Relaxed crystal structures

CdGaSbTe (Pca21), relaxed in r2SCAN+rVV10:
{"group": "Pca2_1", "cell": {"a": 7.676, "b": 8.972, "c": 7.274}, "sites": [["Ga", "4a", 0.087, 0.1078, 0.005], ["Cd", "4a", 0.0835, 0.6426, 1.0147], ["Sb", "4a", 0.0945, 0.1152, 0.3697], ["Te", "4a", 0.0628, 0.6358, 0.4037]]}

Pr3GaTe2 (Fddd), relaxed in r2SCAN+rVV10:
{"group": "Fddd", "origin": 2, "cell": {"a": 9.006, "b": 12.651, "c": 26.604}, "sites": [["Pr", "16e", 0.3571, 0.125, 0.125], ["Pr", "32h", 0.116, 0.3669, 0.2113], ["Ga", "16g", 0.125, 0.125, 0.0414], ["Te", "16g", 0.125, 0.125, 0.3778], ["Te", "16g", 0.125, 0.125, 0.5441]]}

Pr3GaTe2 (C2/m), relaxed in r2SCAN+rVV10:
{"group": "C2/m", "cell": {"a": 7.711, "b": 13.317, "c": 7.818, "beta": 109.17}, "sites": [["Ga", "4g", 0, 0.1678, 0], ["Te", "2b", 0, 0.5, 0], ["Te", "2c", 0, 0, 0.5], ["Te", "4h", 0, 0.3388, 0.5], ["Pr", "4i", 0.2313, 0, 0.2317], ["Pr", "8j", 0.2509, 0.3273, 0.2346]]}

AgZnGaTe3 (I-42d), relaxed in r2SCAN+rVV10:
{"group": "I-42d", "cell": {"a": 6.232, "c": 36.376}, "sites": [["Zn", "4a", 0, 0, 0], ["Zn", "4b", 0, 0, 0.5], ["Ag", "8c", 0, 0, 0.169], ["Ga", "8c", 0, 0, 0.3338], ["Te", "8d", 0.7414, 0.25, 0.125], ["Te", "16e", 0.2599, 0.2364, 0.0402]]}
